Relaxed structures: amorphous SiO2/HfO2 with an oxide layer of 75% Pm and 25% Nb

Each slab has the added oxide between SiO2 below and HfO2 above. Learned potentials melted, quenched and relaxed it. DFT then relaxed only its middle, for up to 12 steps.

A slab (Hf24Nb2O110Pm6Si24), relaxed in r2SCAN:
166
Lattice="10.5 0 0 0 10.5 0 0 0 30" pbc="T T F"
O 1.272 0.677 5.547
O 3.287 2.171 5.514
O 3.533 9.895 5.458
O 3.229 7.18 5.808
O 9.991 2.781 5.901
O 2.45 4.68 6.025
Si 2.821 0.724 6.061
O 5.011 3.895 6.202
O 9.232 0.253 6.25
Si 0.002 1.269 6.308
O 7.404 2.807 6.358
Si 3.462 3.5 6.421
Si 3.416 8.642 6.489
Si 2.376 6.126 6.719
Si 8.826 3.444 6.829
O 8.62 5.064 6.928
O 0.836 6.633 6.881
Si 6.089 3.212 7.205
O 1.993 8.897 7.285
O 4.726 8.61 7.422
O 7.237 9.408 7.376
Si 8.752 9.887 7.55
O 6.768 6.92 7.622
O 3.221 0.674 7.667
O 9.786 8.64 7.722
Si 0.744 7.982 7.811
O 0.48 1.343 7.868
O 5.498 1.942 8.027
O 3.233 3.182 8.02
Si 7.53 5.58 8.044
Si 6.188 8.374 8.04
O 3.021 6.167 8.234
O 6.457 4.384 8.257
O 9.069 2.975 8.371
Si 3.953 1.817 8.569
O 8.807 0.345 8.869
Si 9.789 1.639 8.928
O 1.095 7.579 9.357
O 8.195 5.633 9.575
O 6.115 8.677 9.617
Si 2.527 6.781 9.66
O 3.825 1.672 10.141
O 3.684 7.794 10.075
O 10.395 1.978 10.35
Si 4.925 8.549 10.735
O 7.657 3.222 10.889
O 2.328 5.741 10.859
Si 8.059 4.796 10.994
O 4.305 9.911 11.273
Si 4.429 1.003 11.505
O 6.035 1.263 11.501
Si 10.229 1.35 11.834
O 9.48 4.811 11.801
O 6.887 5.46 11.894
O 5.622 7.744 11.914
Pm 9.778 8.663 11.933
O 0.535 0.008 11.977
O 8.605 0.99 11.98
Si 7.344 2.037 11.952
O 0.758 7.242 12.335
Si 1.897 6.131 12.402
O 3.724 1.52 12.828
Si 6.628 6.817 12.761
O 0.07 2.533 12.873
Si 10.339 4.133 13.025
O 8.087 7.459 13.036
O 1.323 4.765 13.056
O 3.149 6.69 13.247
O 7.149 2.634 13.467
O 9.954 9.168 14.147
O 4.955 9.368 14.138
O 5.892 6.593 14.183
O 9.607 4.342 14.452
Hf 4.136 7.537 14.667
O 7.471 10.45 14.749
Pm 3.033 0.754 14.778
Nb 6.502 2.374 15.234
Pm 8.834 6.398 15.2
Si 9.037 10.103 15.156
O 2.579 9.038 15.292
Si 5.986 9.883 15.254
O 9.913 0.885 15.466
O 0.723 6.782 15.457
O 5.296 0.892 15.578
O 5.359 3.697 15.63
Hf 0.719 8.597 15.846
O 3.852 6.303 16.231
O 9.073 8.955 16.342
O 2.079 1.976 16.417
Pm 10.156 2.974 16.411
O 6.078 8.83 16.424
O 7.755 2.468 16.531
O 7.186 5.576 16.527
O 9.758 5.352 17.044
Hf 5.26 5.191 17.105
Pm 1.756 5.847 17.562
O 0.996 8.151 17.797
O 1.118 3.676 18.187
O 3.879 4.084 18.179
Pm 7.54 9.187 18.249
Hf 8.143 5.411 18.314
O 3.547 0.165 18.447
O 1.091 0.281 18.427
O 6.245 0.677 18.355
O 8.891 0.593 18.475
Hf 2.273 2.001 18.459
O 9.068 3.538 18.57
O 8.785 7.292 18.559
O 3.275 7.557 18.604
O 6.485 3.968 18.662
O 5.961 6.451 18.669
Nb 2.281 9.216 18.94
Hf 7.549 2.114 18.954
O 0.845 5.801 19.73
Hf 5.028 0.349 19.93
O 5.974 9.039 19.938
Hf 10.163 0.39 20.005
Hf 4.864 3.759 19.983
Hf 10.452 3.902 20.003
Hf 4.758 7.386 19.959
O 0.922 2.105 20.12
Hf 10.075 7.377 20.06
O 3.595 2.165 20.204
O 0.947 9.031 20.277
O 6.119 2.101 20.414
O 8.888 5.528 20.443
O 3.975 5.55 20.53
O 3.535 9.189 20.505
O 8.928 9.162 20.463
O 8.876 2.046 20.563
O 10.059 0.344 22.139
O 4.808 0.353 22.125
O 10.061 3.845 22.142
O 4.809 3.851 22.125
O 10.061 7.348 22.142
O 4.81 7.352 22.122
O 2.281 0.348 22.32
O 7.533 0.357 22.332
O 2.283 3.851 22.323
O 7.535 3.854 22.33
O 2.28 7.351 22.319
O 7.537 7.355 22.331
Hf 3.4 2.1 22.606
Hf 8.651 2.103 22.626
Hf 3.399 5.603 22.606
Hf 8.652 5.603 22.626
Hf 3.399 9.1 22.604
Hf 8.651 9.106 22.625
Hf 0.819 0.346 23.719
Hf 6.06 0.356 23.714
Hf 0.821 3.847 23.721
Hf 6.061 3.854 23.713
Hf 0.819 7.348 23.721
Hf 6.061 7.355 23.71
O 1.971 2.097 24.138
O 4.77 2.107 24.082
O 7.211 2.107 24.148
O 10.029 2.097 24.095
O 1.967 5.602 24.138
O 4.769 5.608 24.08
O 7.209 5.605 24.143
O 10.024 5.596 24.099
O 1.968 9.095 24.138
O 4.769 9.105 24.078
O 7.209 9.107 24.144
O 10.024 9.104 24.098

A slab (Hf24Nb2O110Pm6Si24), relaxed in r2SCAN:
166
Lattice="10.5 0 0 0 10.5 0 0 0 29" pbc="T T F"
O 6.418 1.572 5.037
O 4.098 6.416 5.038
O 6.151 4.342 5.062
O 1.29 6.825 5.082
O 8.534 3.008 5.209
O 9.166 7.465 5.182
O 7.341 9.453 5.343
O 0.769 2.7 5.608
Si 6.956 3.012 5.606
O 6.619 6.899 5.614
O 4.811 10.078 5.602
O 10.021 4.987 5.671
Si 5.498 5.743 5.67
Si 6.309 0.128 5.796
Si 10.364 6.546 5.812
Si 2.75 7.057 5.777
Si 7.791 7.989 5.896
Si 9.867 3.431 6.017
O 2.774 8.665 6.008
O 2.642 0.963 6.066
Si 3.431 10.082 6.43
Si 2.055 2.389 6.565
O 3.116 3.634 6.585
O 6.863 2.955 7.239
O 5.06 5.32 7.176
O 2.64 6.227 7.17
O 6.517 0.387 7.381
O 10.346 6.828 7.423
Si 3.524 4.917 7.529
O 8.091 8.083 7.504
O 9.66 3.035 7.592
O 3.594 10.123 8.037
O 1.585 2.335 8.123
Si 6.589 1.735 8.266
Si 9.029 7.041 8.343
O 8.13 5.674 8.517
Si 0.279 3.017 8.829
O 5.162 2.235 8.894
O 3.6 4.406 9.059
O 0.683 4.491 9.424
O 7.452 1.188 9.521
O 6.337 7.145 9.557
Si 3.667 9.937 9.617
Si 4.796 3.567 9.746
O 5.229 9.546 9.69
Si 7.09 5.727 9.754
O 6.139 4.454 9.85
O 9.351 7.575 9.861
O 10.294 2.054 10.044
O 2.75 8.753 10.24
O 3.488 0.753 10.537
Si 5.889 8.349 10.517
O 2.476 6.22 10.812
Si 7.225 0.381 10.928
Si 1.283 5.093 10.867
O 7.907 5.805 11.149
O 7.139 9.243 11.127
O 4.484 3.095 11.256
Si 9.178 6.852 11.354
Si 3.116 7.608 11.361
Si 9.719 2.007 11.546
O 0.047 5.952 11.543
O 4.766 7.663 11.461
O 8.502 0.893 11.738
O 5.968 1.056 11.713
Si 4.382 1.506 11.672
O 1.623 3.893 11.807
O 9.084 3.362 12.028
O 0.188 1.317 12.656
O 8.982 7.49 12.787
O 2.649 7.943 12.881
O 3.789 1.397 13.106
Pm 7.264 3.016 13.247
Pm 2.002 2.623 13.647
Pm 9.963 5.447 13.982
Si 10.042 0.895 14.199
O 7.701 4.993 14.278
O 5.3 7.866 14.275
O 9.223 2.252 14.57
Nb 3.587 8.095 14.615
O 9.06 10.184 14.58
O 1.456 4.604 14.743
Pm 7.77 8.099 14.931
O 0.967 0.897 14.968
O 4.67 4.695 15.232
O 3.48 9.865 15.321
O 6.687 2.772 15.351
O 9.586 6.895 15.591
O 2.867 6.804 15.744
O 2.823 2.531 15.907
Hf 6.501 4.711 15.895
Hf 2.918 4.662 16.136
Pm 7.941 1.207 16.348
O 6.733 9.726 16.317
Nb 2.425 0.616 16.39
O 6.473 6.771 16.481
O 1.364 9.644 16.988
Pm 0.084 6.686 17.596
O 3.825 0.578 17.745
O 1.531 4.735 17.747
O 9.571 1.475 17.939
O 9.425 4.633 17.854
O 6.714 4.681 17.936
Hf 5.593 9.982 17.88
O 6.356 1.385 18.03
O 4.026 5.079 17.962
O 9.432 8.704 17.982
O 1.526 1.491 18.053
O 4.504 8.251 18.114
Hf 5.58 6.413 18.263
Hf 0.259 3.165 18.482
Hf 0.149 10.322 18.492
O 1.874 6.953 19.231
O 6.92 9.747 19.377
Hf 8.221 4.872 19.507
Hf 2.776 5.131 19.519
O 7.077 6.74 19.512
Hf 3.025 1.369 19.6
Hf 3.157 8.447 19.669
Hf 8.377 8.386 19.689
O 1.861 10.024 19.675
O 2.017 3.227 19.758
Hf 6.511 1.597 19.972
O 9.547 6.592 19.965
O 4.646 2.559 20.052
O 7.211 3.288 20.125
O 9.794 3.41 20.12
O 4.293 6.572 20.105
O 4.43 10.22 20.113
O 9.636 9.965 20.19
O 3.135 1.356 21.752
O 8.384 1.356 21.755
O 3.135 4.858 21.752
O 8.384 4.857 21.754
O 3.135 8.356 21.752
O 8.385 8.354 21.754
O 5.664 1.355 21.95
O 5.664 4.854 21.949
O 5.663 8.355 21.948
O 0.412 1.353 21.954
O 0.412 4.853 21.952
O 0.413 8.353 21.951
Hf 4.551 3.106 22.235
Hf 9.8 3.102 22.24
Hf 4.551 6.605 22.234
Hf 9.8 6.602 22.239
Hf 4.552 10.106 22.236
Hf 9.802 10.101 22.239
Hf 1.888 1.352 23.339
Hf 7.137 1.354 23.339
Hf 1.888 4.852 23.339
Hf 7.138 4.854 23.339
Hf 1.889 8.351 23.338
Hf 7.136 8.354 23.338
O 3.183 3.104 23.707
O 8.433 3.106 23.713
O 3.184 6.605 23.71
O 8.434 6.605 23.714
O 3.185 10.104 23.708
O 8.434 10.103 23.712
O 0.743 3.103 23.767
O 5.992 3.106 23.763
O 0.744 6.602 23.764
O 5.993 6.605 23.761
O 0.743 10.101 23.764
O 5.992 10.105 23.761

A slab (Hf24Nb2O110Pm6Si24), relaxed in r2SCAN:
166
Lattice="10.5 0 0 0 10.5 0 0 0 30" pbc="T T F"
O 5.259 4.156 5.531
O 2.559 4.74 5.461
O 4.433 6.752 5.475
O 10.474 4.151 5.798
Si 4.066 5.213 5.909
O 2.59 8.597 5.907
O 5.955 1.586 6.016
O 5.133 9.379 5.971
O 7.864 3.404 6.208
O 10.284 9.016 6.186
Si 4.122 8.143 6.314
Si 6.244 3.152 6.395
Si 1.242 4.993 6.413
O 0.971 6.608 6.444
O 7.634 10.082 6.472
Si 6.064 0.06 6.629
Si 1.165 8.214 6.615
Si 9.262 3.897 6.873
Si 8.955 9.348 7.111
O 3.843 5.244 7.508
O 9.126 5.378 7.515
O 8.441 7.936 7.685
O 5.896 3.523 7.941
O 4.256 7.725 7.912
O 1.379 4.453 7.964
O 5.434 0.229 8.129
O 9.848 2.943 8.087
O 1.408 8.662 8.148
O 6.817 6.023 8.289
O 9.446 10.3 8.325
Si 8.358 6.497 8.365
Si 3.867 6.323 8.702
Si 6.134 4.733 9.002
Si 0.545 3.571 9.062
O 7.257 1.294 9.485
Si 8.517 0.227 9.627
Si 5.63 0.91 9.591
O 1.716 2.648 9.741
O 4.817 5.423 9.71
O 2.76 6.904 9.729
Si 1.557 8.05 9.676
O 4.425 2.026 9.754
O 8.628 6.824 9.898
O 7.763 9.36 10.011
O 7.301 4.301 10.076
O 10.114 4.253 10.172
O 0.431 7.17 10.432
O 1.748 9.402 10.507
Si 3.062 2.31 10.644
Si 7.761 7.956 10.773
O 5.423 0.016 10.934
O 9.434 0.752 10.877
Si 8.673 4.283 10.964
O 6.35 7.351 10.965
O 2.755 1.042 11.602
O 3.364 3.547 11.629
Si 9.962 6.819 11.709
O 8.505 2.987 11.871
Si 2.366 9.971 11.905
O 9.015 5.506 11.959
O 8.899 8.098 11.979
Si 8.716 1.447 12.185
Pm 4.615 7.025 12.238
O 3.517 8.993 12.378
O 7.361 0.673 12.48
Si 5.915 10.441 12.494
O 0.34 6.9 13.044
Si 3.705 4.177 13.102
O 6.165 8.941 13.095
O 1.29 10.152 13.107
O 5.103 4.978 13.211
O 2.646 5.418 13.363
O 9.545 1.386 13.593
O 4.997 0.505 13.696
O 0.549 3.49 14.069
Pm 10.201 8.964 14.071
O 3.639 3.166 14.345
O 4.553 7.431 14.504
Si 9.691 2.755 14.554
O 8.347 3.682 14.609
Hf 1.01 5.588 14.627
Pm 2.303 1.429 14.656
Nb 5.02 9.22 14.817
O 0.818 7.538 15.403
O 3.457 10.095 15.561
Pm 4.489 5.436 15.708
O 0.429 10.359 15.755
O 10.06 5.103 16.033
O 9.78 2.31 16.131
O 2.221 4.923 16.094
O 6.214 9.023 16.152
O 6.97 5.691 16.259
Nb 8.223 4.348 16.432
O 1.863 2.2 16.816
Pm 2.019 8.845 16.768
O 3.659 7.259 16.917
O 7.003 3.055 17.03
Hf 10.334 0.767 17.394
Hf 0.909 4.126 17.506
Pm 6.409 7.439 17.971
O 9.867 9.331 18.148
O 9.359 4.039 18.231
O 1.63 0.248 18.326
O 4.937 5.57 18.286
O 1.258 5.972 18.299
O 5.09 0.576 18.388
O 8.46 0.973 18.378
O 8.526 6.534 18.515
Hf 2.999 1.861 18.651
Hf 6.621 1.948 18.66
Hf 3.198 6.71 18.825
O 4.665 2.963 19.025
Hf 10.319 7.303 19.034
O 1.817 3.286 19.116
O 1.806 8.229 19.084
O 4.484 8.233 19.323
O 7.01 8.962 19.522
O 7.037 3.5 19.88
Hf 8.486 4.973 19.941
Hf 8.636 10.065 19.941
Hf 5.195 9.923 20.013
Hf 5.21 4.619 20.064
Hf 1.306 9.891 20.16
O 3.226 0.493 20.381
O 10.346 0.747 20.438
O 6.758 5.975 20.442
O 6.824 0.779 20.484
O 3.534 5.764 20.517
O 10.148 5.964 20.506
O 10.139 8.657 20.526
O 1.565 4.759 22.157
O 5.066 4.759 22.158
O 8.567 4.759 22.156
O 1.566 10.008 22.159
O 5.064 10.008 22.159
O 8.568 10.008 22.159
O 1.565 7.285 22.349
O 1.566 2.033 22.351
O 5.066 2.034 22.353
O 8.563 2.034 22.351
O 5.066 7.285 22.352
O 8.565 7.285 22.351
Hf 3.315 0.919 22.642
Hf 6.814 0.919 22.642
Hf 10.314 0.919 22.641
Hf 3.315 6.17 22.64
Hf 6.815 6.17 22.64
Hf 10.315 6.169 22.639
Hf 1.566 3.505 23.74
Hf 5.066 3.506 23.741
Hf 8.565 3.506 23.74
Hf 1.566 8.755 23.741
Hf 5.066 8.755 23.742
Hf 8.567 8.755 23.742
O 3.314 4.799 24.114
O 6.817 4.799 24.113
O 10.314 4.8 24.114
O 3.315 10.049 24.117
O 6.815 10.048 24.116
O 10.316 10.05 24.116
O 3.315 2.358 24.166
O 6.815 2.357 24.169
O 10.315 2.358 24.163
O 3.314 7.607 24.166
O 6.816 7.607 24.168
O 10.316 7.607 24.165

A slab (Hf24Nb2O110Pm6Si24), relaxed in r2SCAN:
166
Lattice="10.5 0 0 0 10.5 0 0 0 29" pbc="T T F"
O 8.712 0.802 5.049
O 3.571 0.845 5.216
O 0.924 1.578 5.164
O 3.072 6.178 5.205
O 9.361 3.34 5.291
O 2.744 3.464 5.305
O 6.132 10.405 5.447
O 8.337 8.736 5.49
Si 9.87 1.815 5.629
O 0.664 5.128 5.612
Si 2.43 1.911 5.733
O 8.807 6.131 5.7
O 4.128 8.732 5.675
Si 7.721 10.218 5.793
Si 2.249 4.91 5.853
Si 9.651 4.77 6.035
Si 4.583 10.281 5.974
Si 3.612 7.319 6.261
Si 8.448 7.494 6.531
O 4.711 6.505 7.139
O 9.931 1.533 7.232
O 7.008 7.413 7.225
O 2.352 7.602 7.271
O 2.51 1.845 7.36
O 7.852 10.403 7.405
O 2.392 4.998 7.478
O 4.439 0.126 7.577
O 9.295 4.494 7.607
O 9.434 7.773 7.809
O 7.606 2.42 7.901
O 6.715 4.896 7.989
Si 6.062 6.389 8
Si 8.604 1.15 8.086
Si 2.115 6.365 8.31
Si 3.667 1.329 8.379
Si 7.96 3.932 8.36
O 4.771 2.489 8.755
O 0.68 6.597 9.057
Si 10.124 7.815 9.213
O 0.274 9.279 9.522
O 9.015 0.787 9.633
O 5.718 6.64 9.563
O 3.161 0.515 9.657
O 3.009 6.443 9.674
O 8.267 3.92 9.923
O 8.918 7.489 10.242
Si 10.299 0.082 10.422
O 0.89 1.361 10.425
Si 5.013 2.708 10.388
O 5.585 4.186 10.826
Si 2.444 1.307 10.853
O 6.022 1.458 10.867
O 3.45 2.615 11.048
Si 5.627 5.852 10.983
Si 2.904 6.948 11.211
O 3.124 8.542 11.392
O 7.29 9.221 11.486
Si 8.037 7.728 11.562
Si 6.441 0.126 11.832
O 4.254 6.221 11.819
O 6.916 6.516 11.768
O 10.038 10.066 11.894
Pm 8.693 3.254 11.983
O 1.51 6.701 12.038
O 2.549 0.483 12.226
O 5.027 10.055 12.307
O 10.298 4.824 12.479
Si 3.484 9.67 12.482
O 9.178 7.362 12.74
Si 0.081 6.347 12.856
O 7.26 0.91 13.003
O 10.278 2.082 13.04
Pm 1.377 3.202 13.939
O 7.735 3.878 13.934
O 3.179 9.349 14.018
Pm 10.292 0.104 14.091
O 0.372 6.636 14.41
Si 7.167 0.526 14.656
O 8.03 9.645 14.735
O 3.701 2.641 14.898
O 1.671 1.111 14.986
O 5.614 0.58 15.07
O 10.291 3.866 15.337
Pm 2.361 7.613 15.331
O 8.173 1.613 15.36
Pm 8.868 7.623 15.431
O 5.141 5.112 15.546
O 2.354 5.194 15.45
Hf 3.579 0.445 15.581
Nb 8.454 3.599 15.568
O 0.437 8.911 15.782
Nb 3.706 4.049 16.05
O 8.142 5.446 16.112
O 4.01 9.142 16.467
O 6.917 7.546 16.776
O 7.1 3.439 17.22
Hf 6.287 5.613 17.168
O 4.137 1.033 17.442
O 2.074 3.35 17.387
Pm 0.567 5.277 17.361
O 1.892 7.308 17.484
O 1.756 0.178 17.627
O 9.697 7.316 17.596
O 6.716 0.152 17.745
O 9.712 3.357 17.672
Hf 5.646 8.82 17.707
O 9.721 0.191 17.78
O 4.66 3.821 17.756
O 4.728 6.897 17.822
Hf 0.591 8.964 17.941
Hf 0.596 1.824 18.113
Hf 5.872 1.967 18.061
O 7.311 5.482 18.944
O 2.017 5.352 19.135
Hf 8.307 0.061 19.199
Hf 3.15 0.183 19.19
Hf 8.473 3.689 19.215
Hf 3.207 7.036 19.181
O 7.289 8.714 19.195
Hf 3.208 3.722 19.278
Hf 8.54 7.137 19.253
O 7.337 1.958 19.446
O 2.062 8.904 19.412
O 2.021 1.913 19.539
O 4.588 9.063 19.478
O 9.758 5.359 19.628
O 4.622 1.924 19.697
O 9.841 1.918 19.723
O 9.808 8.898 19.668
O 4.415 5.357 19.808
O 3.392 0.156 21.338
O 8.645 0.151 21.337
O 3.393 3.644 21.329
O 8.647 3.662 21.328
O 3.398 7.133 21.335
O 8.65 7.162 21.327
O 0.671 0.152 21.543
O 5.917 0.154 21.532
O 0.67 3.655 21.53
O 5.922 3.653 21.516
O 5.923 7.149 21.518
O 0.677 7.156 21.527
Hf 4.801 1.905 21.819
Hf 10.058 1.905 21.821
Hf 4.802 5.399 21.813
Hf 10.057 5.408 21.814
Hf 4.809 8.899 21.816
Hf 10.057 8.903 21.826
Hf 2.142 0.151 22.926
Hf 7.389 0.155 22.917
Hf 2.142 3.651 22.918
Hf 7.386 3.657 22.909
Hf 2.141 7.147 22.92
Hf 7.391 7.153 22.909
O 3.432 1.904 23.295
O 6.239 1.91 23.342
O 8.678 1.911 23.283
O 0.988 5.405 23.347
O 3.431 5.391 23.289
O 6.237 5.404 23.338
O 8.678 5.412 23.28
O 3.433 8.895 23.283
O 6.242 8.901 23.34
O 8.681 8.904 23.292
O 0.991 1.906 23.351
O 0.993 8.897 23.356

A slab (Hf24Nb2O110Pm6Si24), relaxed in r2SCAN:
166
Lattice="10.5 0 0 0 10.5 0 0 0 30" pbc="T T F"
O 4.519 5.859 5.433
O 4.384 8.617 5.535
O 6.736 7.377 5.572
O 4.951 3.143 5.768
O 8.844 5.83 5.91
O 5.227 0.574 5.97
Si 5.155 7.275 5.956
O 8.979 3.137 6.109
O 2.621 10.382 6.222
O 0.638 4.596 6.367
Si 4.517 4.554 6.424
Si 4.161 9.939 6.441
Si 8.043 7.101 6.507
O 8.569 0.456 6.615
Si 9.541 4.578 6.626
O 9.036 8.365 6.569
O 1.422 2.11 6.677
Si 5.426 1.963 6.785
Si 8.461 1.982 7.131
O 3.075 4.313 7.117
Si 1.624 3.633 7.231
Si 1.598 0.597 7.258
O 6.899 2.22 7.35
Si 9.264 9.726 7.405
O 0.322 10.137 7.45
O 5.689 4.797 7.531
O 5.017 7.252 7.582
O 7.51 6.721 8.004
O 4.508 1.939 8.138
O 4.37 9.854 8.081
O 9.303 4.631 8.259
Si 6.006 6.187 8.303
O 9.339 2.092 8.512
O 2.257 0.732 8.736
O 1.1 3.578 8.784
Si 3.866 0.668 8.922
O 8.564 9.489 8.873
Si 10.008 3.449 9.144
O 5.627 6.14 9.881
O 9.723 7.254 10.039
Si 8.561 8.471 10.138
O 4.342 0.714 10.46
O 7.076 8.062 10.509
O 9.768 3.603 10.683
Si 6.053 7.017 11.228
Si 10.315 7.704 11.508
O 1.284 8.316 11.649
O 9.221 8.942 11.595
O 2.93 2.526 11.787
O 2.357 0.056 11.949
Si 3.606 1.045 11.87
O 7.414 3.414 11.939
Si 8.994 3.101 11.977
O 4.704 4.381 12.064
O 1.867 4.844 12.227
O 6.789 5.902 12.209
O 5.071 7.843 12.179
O 9.27 1.544 12.28
Si 3.209 3.933 12.474
Si 6.27 4.422 12.624
O 10.319 6.527 12.639
Si 1.641 9.417 12.793
O 9.792 4.058 13.091
Si 0.518 5.159 13.103
O 4.487 0.872 13.202
O 0.318 10.073 13.479
Si 9.72 0.752 13.654
O 2.483 8.749 13.993
O 3.232 3.768 14.137
O 6.248 3.905 14.146
Pm 4.85 8.979 14.13
O 8.423 0.115 14.373
O 10.277 1.946 14.594
O 1.079 5.208 14.667
Pm 4.953 2.124 15.178
Pm 8.557 3.774 15.223
O 8.692 5.898 15.213
O 5.916 0.134 15.257
Si 2.521 4.675 15.329
O 3.255 6.075 15.658
O 6.193 7.662 15.815
Pm 1.281 7.774 15.921
Nb 7.682 0.526 16.134
O 7.035 2.29 16.254
Pm 0.877 1.794 16.533
O 9.601 8.092 16.499
O 3.613 8.561 16.515
O 2.557 3.705 16.599
Hf 7.995 6.912 16.641
O 3.33 1.009 16.673
O 1.28 9.926 16.709
O 10.019 3.649 16.873
O 6.341 5.332 16.938
Hf 4.777 6.73 16.887
O 9.346 0.703 17.055
O 7.009 10.03 17.525
Nb 3.005 9.997 17.651
O 8.474 5.595 18.309
O 4.305 5.393 18.432
O 1.387 7.809 18.357
Pm 10.085 9.3 18.429
O 4.816 2.895 18.64
Hf 6.432 4.254 18.636
O 1.24 5.221 18.608
O 4.948 7.792 18.607
O 1.124 2.671 18.737
O 7.959 8.066 18.715
O 8.08 3.038 18.802
Hf 9.962 4.16 18.809
Hf 2.839 4.006 18.911
O 4.441 10.444 19.022
O 1.78 0.009 19.157
Hf 6.257 9.24 19.153
O 9.719 0.45 20.022
O 6.448 5.57 20.105
Hf 1.236 6.743 20.096
O 6.636 0.397 20.246
Hf 4.86 1.604 20.195
Hf 8.292 6.718 20.187
Hf 1.003 1.42 20.285
Hf 8.192 1.709 20.296
Hf 4.525 6.615 20.263
O 9.948 5.55 20.378
O 2.92 5.307 20.492
O 2.971 2.5 20.566
O 10.012 8.043 20.58
O 6.392 2.868 20.742
O 9.949 2.881 20.702
O 2.983 7.899 20.694
O 6.398 8.03 20.773
O 1.204 6.876 22.336
O 4.698 6.871 22.34
O 8.196 6.873 22.337
O 1.208 1.62 22.36
O 4.7 1.618 22.362
O 8.195 1.618 22.362
O 1.204 4.147 22.546
O 1.207 9.403 22.534
O 4.709 9.401 22.537
O 8.204 9.402 22.535
O 4.7 4.144 22.556
O 8.201 4.144 22.551
Hf 2.952 3.029 22.848
Hf 6.449 3.03 22.849
Hf 9.953 3.032 22.843
Hf 2.956 8.284 22.816
Hf 6.455 8.283 22.818
Hf 9.955 8.287 22.814
Hf 1.208 0.362 23.938
Hf 4.707 0.362 23.941
Hf 8.205 0.362 23.94
Hf 1.204 5.625 23.924
Hf 4.7 5.625 23.932
Hf 8.202 5.624 23.927
O 2.954 1.656 24.322
O 6.449 1.659 24.323
O 9.954 1.658 24.313
O 2.95 6.916 24.293
O 6.449 6.917 24.294
O 9.951 6.916 24.286
O 2.949 4.474 24.368
O 6.452 4.477 24.366
O 9.954 4.477 24.361
O 2.958 9.712 24.352
O 6.459 9.713 24.357
O 9.956 9.714 24.352
